Relaxed structures: C2/m TaSb2(10-1) on R-3c ScBO3(10-14)

2 cells of TaSb2(10-1) on 2 of ScBO3(10-14), with [010] along [20-2-1]; the film is strained by +2.0% and +1.7% in the plane and −0.8% along its normal. The learned potential PET-MAD placed the film on the substrate, for up to three pairs of terminations. DFT then relaxed up to 6 Å on each side of the interface, with the rest of the substrate held and the rest of the film rigid, and the same atoms of each slab alone.

The interface (28 B, 84 O, 24 Sb, 28 Sc and 12 Ta atoms), relaxed in r2SCAN+rVV10:
176
Lattice="0 7.4911 0 -9.5285 0 0 0 0 44.8" pbc="T T F"
O -6.341 1.545 6.806
O -1.577 1.545 6.806
O -7.955 5.293 6.805
O -3.191 5.293 6.805
O -8.501 2.392 7.447
O -3.736 2.392 7.447
O -5.796 6.137 7.446
O -1.031 6.137 7.446
B -7.109 2.403 7.508
B -2.344 2.403 7.508
B -7.187 6.149 7.508
B -2.423 6.149 7.508
Sc -9.447 4.303 7.65
Sc -4.682 4.303 7.65
Sc -4.848 0.556 7.652
Sc -0.084 0.556 7.652
O -6.488 3.332 8.362
O -1.724 3.332 8.362
O -7.808 7.076 8.364
O -3.044 7.076 8.364
O -5.448 0.821 9.582
O -0.684 0.821 9.582
O -8.847 4.567 9.582
O -4.083 4.567 9.582
Sc -7.121 3.569 10.341
Sc -2.356 3.569 10.341
Sc -7.175 7.315 10.341
Sc -2.411 7.315 10.341
B -9.518 1.711 10.378
O -8.146 1.714 10.355
B -4.753 1.711 10.378
O -3.382 1.714 10.355
O -6.149 5.46 10.354
B -4.778 5.457 10.377
O -1.385 5.46 10.354
B -0.014 5.457 10.377
O -5.448 2.585 11.174
O -0.684 2.585 11.174
O -8.849 6.331 11.173
O -4.084 6.331 11.173
O -6.457 0.112 12.343
O -1.692 0.112 12.343
O -7.836 3.858 12.343
O -3.072 3.858 12.343
O -8.526 0.989 13.153
B -7.146 0.989 13.153
O -3.761 0.989 13.153
B -2.382 0.989 13.153
Sc -4.764 2.862 13.153
Sc 0 2.862 13.153
B -7.146 4.735 13.153
O -5.767 4.735 13.153
B -2.382 4.735 13.153
O -1.003 4.735 13.153
Sc -4.764 6.608 13.153
Sc 0 6.608 13.153
O -6.457 1.867 13.964
O -1.692 1.867 13.964
O -7.836 5.612 13.964
O -3.072 5.612 13.964
O -8.839 3.142 15.143
O -4.075 3.142 15.143
O -5.454 6.888 15.143
O -0.69 6.888 15.143
O -8.149 0.274 15.954
B -4.764 0.274 15.954
O -3.385 0.274 15.954
B 0 0.274 15.954
Sc -7.146 2.147 15.954
Sc -2.382 2.147 15.954
O -6.144 4.019 15.954
B -4.764 4.019 15.954
O -1.379 4.019 15.954
B 0 4.019 15.954
Sc -7.146 5.892 15.954
Sc -2.382 5.892 15.954
O -5.454 1.151 16.765
O -0.69 1.151 16.765
O -8.839 4.897 16.765
O -4.075 4.897 16.765
O -7.836 2.427 17.944
O -3.072 2.427 17.944
O -6.457 6.172 17.944
O -1.692 6.172 17.944
Sc -4.764 1.431 18.754
Sc 0 1.431 18.754
B -7.146 3.304 18.754
O -5.767 3.304 18.754
B -2.382 3.304 18.754
O -1.003 3.304 18.754
Sc -4.764 5.177 18.754
Sc 0 5.177 18.754
O -8.526 7.049 18.754
B -7.146 7.049 18.754
O -3.761 7.049 18.754
B -2.382 7.049 18.754
O -6.457 0.435 19.565
O -1.692 0.435 19.565
O -7.836 4.181 19.565
O -3.072 4.181 19.565
O -8.848 1.728 20.739
O -4.076 1.708 20.73
O -5.453 5.457 20.728
O -0.682 5.467 20.743
O -6.146 2.594 21.53
B -4.773 2.595 21.513
B -0.012 2.597 21.549
B -9.519 6.343 21.548
B -4.758 6.339 21.517
O -3.385 6.336 21.549
Sc -7.178 0.738 21.558
Sc -2.394 0.729 21.565
O -1.385 2.591 21.561
Sc -7.135 4.474 21.558
Sc -2.354 4.479 21.566
O -8.145 6.34 21.554
O -4.079 3.489 22.303
O -5.454 7.235 22.305
O -8.85 3.481 22.356
O -0.685 7.225 22.352
O -7.843 1.004 23.532
O -3.043 0.993 23.545
O -6.481 4.731 23.531
O -1.725 4.708 23.562
Sc -4.816 0.008 24.225
Sc -4.682 3.749 24.247
Sc -0.085 0.014 24.323
Sc -9.469 3.747 24.312
B -7.135 5.657 24.345
B -7.179 1.907 24.363
O -5.789 1.919 24.354
B -2.422 1.912 24.407
O -8.522 5.649 24.4
B -2.354 5.648 24.391
O -3.748 5.671 24.41
O -1.032 1.924 24.46
O -7.898 2.753 25.148
O -3.183 2.763 25.128
O -1.611 6.511 25.112
O -6.41 6.553 25.057
Sb -5.342 4.433 27.228
Sb -5.28 0.695 27.272
Sb -9.136 0.658 27.592
Sb -9.182 4.437 27.612
Ta -7.194 2.555 28.437
Ta -7.193 6.302 28.472
Ta -4.139 2.575 29.076
Ta -4.149 6.302 29.053
Sb -1.915 0.686 29.352
Sb -1.92 4.441 29.371
Sb -5.984 0.695 30.356
Sb -5.996 4.428 30.354
Sb -8.661 2.563 30.955
Sb -8.661 6.308 30.96
Sb -3.127 2.563 31.702
Sb -3.13 6.307 31.693
Ta -1.007 0.688 32.2
Ta -1.007 4.436 32.208
Ta -7.483 0.695 32.883
Ta -7.483 4.44 32.883
Sb -5.39 2.564 33.453
Sb -5.39 6.31 33.453
Sb -9.297 2.554 34.172
Sb -9.297 6.3 34.172
Sb -2.528 0.679 34.744
Sb -2.528 4.425 34.744
Sb -6.526 0.688 35.774
Sb -6.526 4.433 35.774
Ta -4.271 2.556 36.053
Ta -4.271 6.302 36.053
Ta -1.283 2.552 36.574
Ta -1.283 6.298 36.574
Sb -8.889 0.679 37.462
Sb -8.889 4.425 37.462
Sb -3.115 0.683 37.979
Sb -3.115 4.429 37.979

The strained slab of C2/m TaSb2(10-1) alone (24 Sb and 12 Ta atoms), relaxed in r2SCAN+rVV10:
36
Lattice="0 7.4911 0 -9.5285 0 0 0 0 24" pbc="T T F"
Sb -5.312 0.758 6.601
Sb -5.312 4.504 6.601
Sb -9.078 0.759 7.095
Sb -9.078 4.504 7.095
Ta -7.146 2.631 7.931
Ta -7.146 6.377 7.931
Ta -4.15 2.631 8.467
Ta -4.15 6.376 8.467
Sb -1.912 0.757 8.79
Sb -1.912 4.503 8.79
Sb -5.946 0.759 9.796
Sb -5.946 4.504 9.796
Sb -8.641 2.632 10.399
Sb -8.641 6.377 10.399
Sb -3.109 2.629 11.113
Sb -3.109 6.374 11.113
Ta -0.987 0.756 11.639
Ta -0.987 4.501 11.639
Ta -7.459 0.763 12.317
Ta -7.459 4.508 12.317
Sb -5.366 2.632 12.887
Sb -5.366 6.378 12.887
Sb -9.273 2.622 13.606
Sb -9.273 6.368 13.606
Sb -2.504 0.747 14.178
Sb -2.504 4.493 14.178
Sb -6.502 0.756 15.208
Sb -6.502 4.501 15.208
Ta -4.247 2.624 15.488
Ta -4.247 6.37 15.488
Ta -1.259 2.62 16.009
Ta -1.259 6.366 16.009
Sb -8.865 0.747 16.896
Sb -8.865 4.493 16.896
Sb -3.091 0.751 17.413
Sb -3.091 4.497 17.413
